Monoclinic K2Ir2Te3Se from first principles

This crystal was built from KIrS2 (R-3m; itself a constructed crystal) by replacing S by Te, then replacing 25% of the Te by Se in an ordered pattern.

VASP relaxed the cell in r2SCAN, with PBE PAW potentials (K_sv, Se, Te, Ir), a 450 eV cutoff, Gaussian smearing of 0.02 eV. That geometry also served for the hybrid HSE06 (VASP). A copy was also relaxed with PBEsol (ABINIT).

Computing times, on virtual CPUs of a shared Intel Xeon server
Method | k-points | One run
r2SCAN (VASP) | 6×4×6 | not given
r2SCAN (GPAW) | 6×4×6 | 7.5 min on 8 CPUs
PBEsol (ABINIT) | 6×4×6 | not given
HLE17 (VASP) | 6×4×6 | not given
PBEsol0 (VASP) | 4×2×4 | not given
HSE06 (VASP) | 4×2×4 | not given
One run is the wall time to compute the 8-atom cell from scratch, at fixed geometry with those k-points, plus any analysis of its bands, orbitals and charges, which differs between methods.

Spin-orbit coupling is left out of the properties listed below, though the crystal holds Ir and Te.

The crystal is monoclinic (Cm). Its primitive cell in POSCAR format:
K2Ir2Te3Se
1.0
2.032 -3.5195 0
6.0827 3.5119 0.0135
0.0147 -2.3378 7.5316
Se Te K Ir
1 3 2 2
Direct
0.6669 0.1083 0.6662
0.1609 0.6139 0.6782
0.3353 0.8901 0.3293
0.8285 0.3887 0.3429
0.0122 0.0112 0.9755
0.5024 0.4864 0.9951
0.2458 0.2478 0.5084
0.7479 0.7536 0.5043

Property | r2SCAN | HSE06 | PBEsol
Band gap (eV) | 1.12 | 1.68 | 0.77
Formation energy (eV/atom) | −0.661 | n/a | −0.481
Volume per atom (Å³) | 26.88 | n/a | 26.43
Harmonic-mean hole mass (m_e) | 1.08 | n/a | 0.98

In r2SCAN the gap is indirect; the valence edge is mainly Ir d and Te p; the conduction edge is mainly Ir d.

At 0 K, the machine-learned potential MACE-MPA-0 finds no imaginary vibration in a supercell of 16 atoms. Its r2SCAN energy of mixing from KIrTe2 and KIrSe2 in the R-3m structure is +15 meV/atom.